Relaxed structures: Pn-3m Cu2O(110) on I-4 ZnIn2Te4(100)

3 cells of Cu2O(110) on 1 of ZnIn2Te4(100), with [1-10] along [010]; the film is strained by +2.6% and −2.6% in the plane and +0.0% along its normal. The learned potential PET-MAD placed the film on the substrate, for up to three pairs of terminations. DFT then relaxed up to 6 Å on each side of the interface, with the rest of the substrate held and the rest of the film rigid, and the same atoms of each slab alone.

The interface (96 Cu, 16 In, 48 O, 32 Te and 8 Zn atoms), relaxed in r2SCAN+rVV10:
200
Lattice="6.1529 0 0 0 12.3832 0 0 0 64" pbc="T T F"
Te 1.627 7.568 7.627
Te 4.676 10.902 7.561
In 0.036 9.179 9.132
Zn 2.68 6.663 9.72
In 3.502 11.873 9.775
Te 1.449 4.566 10.709
Te 4.843 1.67 10.839
Te 4.487 7.923 11.07
Te 1.483 10.669 11.166
Zn 0.001 0.03 12.503
In 3.058 3.113 12.498
In 6.142 6.186 12.502
Te 4.524 10.746 13.804
Te 1.766 7.829 13.941
Te 1.31 1.637 14.123
Te 4.705 4.555 14.26
In 3.076 0 15.57
Zn 3.076 6.192 15.57
In 0 9.287 15.57
Te 1.447 4.555 16.881
Te 4.843 1.637 17.018
Te 4.387 7.829 17.2
Te 1.629 10.746 17.337
Zn 0 0 18.647
In 3.076 3.096 18.647
In 0 6.192 18.647
Te 4.524 10.746 19.957
Te 1.766 7.829 20.094
Te 1.31 1.637 20.276
Te 4.705 4.555 20.413
In 3.076 0 21.723
Zn 3.076 6.192 21.723
In 0 9.287 21.723
Te 1.447 4.555 23.034
Te 4.843 1.637 23.171
Te 4.387 7.829 23.352
Te 1.629 10.746 23.489
Zn 0 0 24.8
In 3.076 3.096 24.8
In 0 6.192 24.8
Te 4.524 10.746 26.11
Te 1.766 7.829 26.247
Te 1.31 1.637 26.429
Te 4.705 4.555 26.566
In 2.977 12.261 27.827
Zn 3.099 6.22 27.941
In 6.074 9.182 27.889
Te 4.714 1.686 29.045
Te 1.315 4.785 29.264
Te 4.431 7.785 29.615
Te 1.596 10.649 29.697
Zn 0.192 0.293 30.391
In 3.062 3.202 30.727
In 0.322 6.497 31.376
Te 1.395 1.543 32.304
Te 4.479 4.682 32.519
Cu 0.616 7.742 33.512
Cu 2.722 0.059 33.722
Cu 0.223 3.406 33.652
O 3.478 7.006 34.835
O 0.327 9.114 34.786
O 3.397 11.078 34.81
O 0.428 4.974 34.888
Cu 1.95 6.016 34.918
Cu 5.036 6.049 34.944
O 6.07 0.871 35.016
O 3.019 2.823 35.026
Cu 1.872 10.073 34.956
Cu 4.948 10.107 34.973
Cu 4.544 1.845 35.067
Cu 1.479 1.841 35.171
Cu 0.306 8.043 36.283
Cu 3.403 8.026 36.306
Cu 3.317 12.109 36.347
Cu 3.214 3.908 36.435
Cu 0.282 3.956 36.396
Cu 0.061 12.16 36.424
O 3.228 0.809 37.846
Cu 1.822 6.008 37.847
Cu 4.912 5.996 37.814
O 0.287 7.017 37.817
O 3.338 9.062 37.832
Cu 1.808 10.071 37.828
Cu 4.875 10.063 37.849
Cu 1.682 1.81 37.883
Cu 4.756 1.842 37.869
O 0.151 2.841 37.866
O 3.365 5.013 37.893
O 0.265 11.057 37.882
Cu 0.235 3.902 39.34
Cu 3.311 3.903 39.341
Cu 0.235 8.03 39.34
Cu 3.311 8.03 39.341
Cu 0.235 12.158 39.34
Cu 3.311 12.158 39.341
O 0.232 0.831 40.84
Cu 1.77 1.839 40.839
Cu 4.846 1.837 40.84
O 3.309 2.845 40.84
O 0.232 4.959 40.84
Cu 1.77 5.967 40.839
Cu 4.846 5.964 40.84
O 3.309 6.973 40.84
O 0.232 9.087 40.84
Cu 1.77 10.095 40.839
Cu 4.846 10.092 40.84
O 3.309 11.1 40.84
Cu 0.235 3.903 42.34
Cu 3.311 3.902 42.339
Cu 0.235 8.03 42.34
Cu 3.311 8.03 42.339
Cu 0.235 12.158 42.34
Cu 3.311 12.158 42.339
O 3.308 0.831 43.839
Cu 1.77 1.837 43.839
Cu 4.846 1.839 43.838
O 0.233 2.845 43.839
O 3.308 4.959 43.839
Cu 1.77 5.964 43.839
Cu 4.846 5.967 43.838
O 0.233 6.973 43.839
O 3.308 9.087 43.839
Cu 1.77 10.092 43.839
Cu 4.846 10.095 43.838
O 0.233 11.1 43.839
Cu 0.235 3.902 45.338
Cu 3.311 3.903 45.339
Cu 0.235 8.03 45.338
Cu 3.311 8.03 45.339
Cu 0.235 12.158 45.338
Cu 3.311 12.158 45.339
O 0.232 0.831 46.837
Cu 1.77 1.839 46.837
Cu 4.846 1.837 46.838
O 3.309 2.845 46.838
O 0.232 4.959 46.837
Cu 1.77 5.967 46.837
Cu 4.846 5.964 46.838
O 3.309 6.973 46.838
O 0.232 9.087 46.837
Cu 1.77 10.095 46.837
Cu 4.846 10.092 46.838
O 3.309 11.1 46.838
Cu 0.235 3.903 48.337
Cu 3.311 3.902 48.336
Cu 0.235 8.03 48.337
Cu 3.311 8.03 48.336
Cu 0.235 12.158 48.337
Cu 3.311 12.158 48.336
O 3.308 0.831 49.836
Cu 1.77 1.837 49.837
Cu 4.846 1.839 49.836
O 0.233 2.845 49.837
O 3.308 4.959 49.836
Cu 1.77 5.964 49.837
Cu 4.846 5.967 49.836
O 0.233 6.973 49.837
O 3.308 9.087 49.836
Cu 1.77 10.092 49.837
Cu 4.846 10.095 49.836
O 0.233 11.1 49.837
Cu 0.235 3.902 51.335
Cu 3.311 3.903 51.336
Cu 0.235 8.03 51.335
Cu 3.311 8.03 51.336
Cu 0.235 12.158 51.335
Cu 3.311 12.158 51.336
O 0.23 0.795 52.845
Cu 1.781 1.797 52.827
Cu 4.833 1.801 52.829
O 3.306 2.836 52.81
O 0.23 4.923 52.845
Cu 1.781 5.925 52.827
Cu 4.833 5.928 52.829
O 3.306 6.964 52.81
O 0.23 9.051 52.845
Cu 1.781 10.052 52.827
Cu 4.833 10.056 52.829
O 3.306 11.092 52.81
Cu 3.31 4.059 54.203
Cu 3.31 8.187 54.203
Cu 3.31 12.315 54.203
Cu 0.229 3.791 54.315
Cu 0.229 7.918 54.315
Cu 0.229 12.046 54.315
Cu 1.652 1.579 55.64
Cu 4.947 1.578 55.643
Cu 1.652 5.707 55.64
Cu 4.947 5.706 55.643
Cu 1.652 9.834 55.64
Cu 4.947 9.834 55.643
O 0.222 2.671 55.745
O 0.222 6.798 55.745
O 0.222 10.926 55.745
O 3.3 0.751 55.923
O 3.3 4.879 55.923
O 3.3 9.007 55.923
Cu 3.297 3.061 56.455
Cu 3.297 7.189 56.455
Cu 3.297 11.316 56.455

The strained slab of Pn-3m Cu2O(110) alone (96 Cu and 48 O atoms), relaxed in r2SCAN+rVV10:
144
Lattice="6.1529 0 0 0 12.3832 0 0 0 35.84" pbc="T T F"
Cu 0.075 7.171 6.85
Cu 5.041 3.558 7.15
O 5.55 0.827 7.312
O 0.003 5.126 7.3
O 0.109 8.975 7.328
Cu 1.92 12.304 7.293
Cu 0.842 1.936 7.437
O 2.472 2.747 7.382
Cu 3.902 1.608 7.456
O 3.067 6.988 7.511
Cu 1.688 9.844 7.606
Cu 4.745 9.966 7.624
O 3.178 10.909 7.582
Cu 1.754 5.755 7.687
Cu 4.479 5.894 7.721
Cu 2.974 3.79 8.832
Cu 6.013 12.209 8.793
Cu 0.254 4.198 9.019
Cu 3.194 8.005 9.005
Cu 0.163 8.198 9.066
Cu 3.384 11.931 9.154
O 3.305 4.871 10.346
O 0.247 11.205 10.329
O 0.229 2.895 10.372
Cu 1.77 5.921 10.424
Cu 4.819 5.934 10.431
O 0.218 6.945 10.444
Cu 1.748 10.124 10.421
Cu 4.888 10.126 10.416
O 3.309 0.878 10.452
Cu 1.753 1.865 10.484
Cu 4.841 1.896 10.468
O 3.316 9.134 10.463
Cu 0.239 3.9 11.901
Cu 3.316 3.901 11.902
Cu 0.239 8.028 11.901
Cu 3.316 8.028 11.902
Cu 0.239 12.156 11.901
Cu 3.316 12.156 11.902
O 0.237 0.83 13.401
Cu 1.774 1.837 13.4
Cu 4.851 1.835 13.401
O 3.314 2.843 13.401
O 0.237 4.957 13.401
Cu 1.774 5.965 13.4
Cu 4.851 5.963 13.401
O 3.314 6.971 13.401
O 0.237 9.085 13.401
Cu 1.774 10.093 13.4
Cu 4.851 10.09 13.401
O 3.314 11.098 13.401
Cu 0.24 3.901 14.901
Cu 3.316 3.9 14.9
Cu 0.24 8.028 14.901
Cu 3.316 8.028 14.9
Cu 0.24 12.156 14.901
Cu 3.316 12.156 14.9
O 3.313 0.83 16.399
Cu 1.774 1.835 16.4
Cu 4.851 1.837 16.399
O 0.238 2.843 16.4
O 3.313 4.957 16.399
Cu 1.774 5.963 16.4
Cu 4.851 5.965 16.399
O 0.238 6.971 16.4
O 3.313 9.085 16.399
Cu 1.774 10.09 16.4
Cu 4.851 10.093 16.399
O 0.238 11.098 16.4
Cu 0.239 3.9 17.898
Cu 3.316 3.901 17.899
Cu 0.239 8.028 17.898
Cu 3.316 8.028 17.899
Cu 0.239 12.156 17.898
Cu 3.316 12.156 17.899
O 0.237 0.83 19.398
Cu 1.774 1.837 19.398
Cu 4.851 1.835 19.399
O 3.314 2.843 19.399
O 0.237 4.957 19.398
Cu 1.774 5.965 19.398
Cu 4.851 5.963 19.399
O 3.314 6.971 19.399
O 0.237 9.085 19.398
Cu 1.774 10.093 19.398
Cu 4.851 10.09 19.399
O 3.314 11.098 19.399
Cu 0.24 3.901 20.898
Cu 3.316 3.9 20.897
Cu 0.24 8.028 20.898
Cu 3.316 8.028 20.897
Cu 0.24 12.156 20.898
Cu 3.316 12.156 20.897
O 3.313 0.83 22.397
Cu 1.774 1.835 22.397
Cu 4.851 1.837 22.396
O 0.238 2.843 22.397
O 3.313 4.957 22.397
Cu 1.774 5.963 22.397
Cu 4.851 5.965 22.396
O 0.238 6.971 22.397
O 3.313 9.085 22.397
Cu 1.774 10.09 22.397
Cu 4.851 10.093 22.396
O 0.238 11.098 22.397
Cu 0.239 3.9 23.896
Cu 3.316 3.901 23.897
Cu 0.239 8.028 23.896
Cu 3.316 8.028 23.897
Cu 0.239 12.156 23.896
Cu 3.316 12.156 23.897
O 0.234 0.794 25.405
Cu 1.786 1.795 25.387
Cu 4.838 1.799 25.39
O 3.311 2.834 25.371
O 0.234 4.921 25.405
Cu 1.786 5.923 25.387
Cu 4.838 5.926 25.39
O 3.311 6.962 25.371
O 0.234 9.049 25.405
Cu 1.786 10.05 25.387
Cu 4.838 10.054 25.39
O 3.311 11.09 25.371
Cu 3.314 4.057 26.764
Cu 3.314 8.185 26.764
Cu 3.314 12.313 26.764
Cu 0.234 3.789 26.876
Cu 0.234 7.916 26.876
Cu 0.234 12.044 26.876
Cu 1.657 1.577 28.201
Cu 4.952 1.576 28.203
Cu 1.657 5.705 28.201
Cu 4.952 5.704 28.203
Cu 1.657 9.832 28.201
Cu 4.952 9.832 28.203
O 0.227 2.669 28.306
O 0.227 6.796 28.306
O 0.227 10.924 28.306
O 3.305 0.749 28.484
O 3.305 4.877 28.484
O 3.305 9.005 28.484
Cu 3.302 3.059 29.016
Cu 3.302 7.187 29.016
Cu 3.302 11.314 29.016
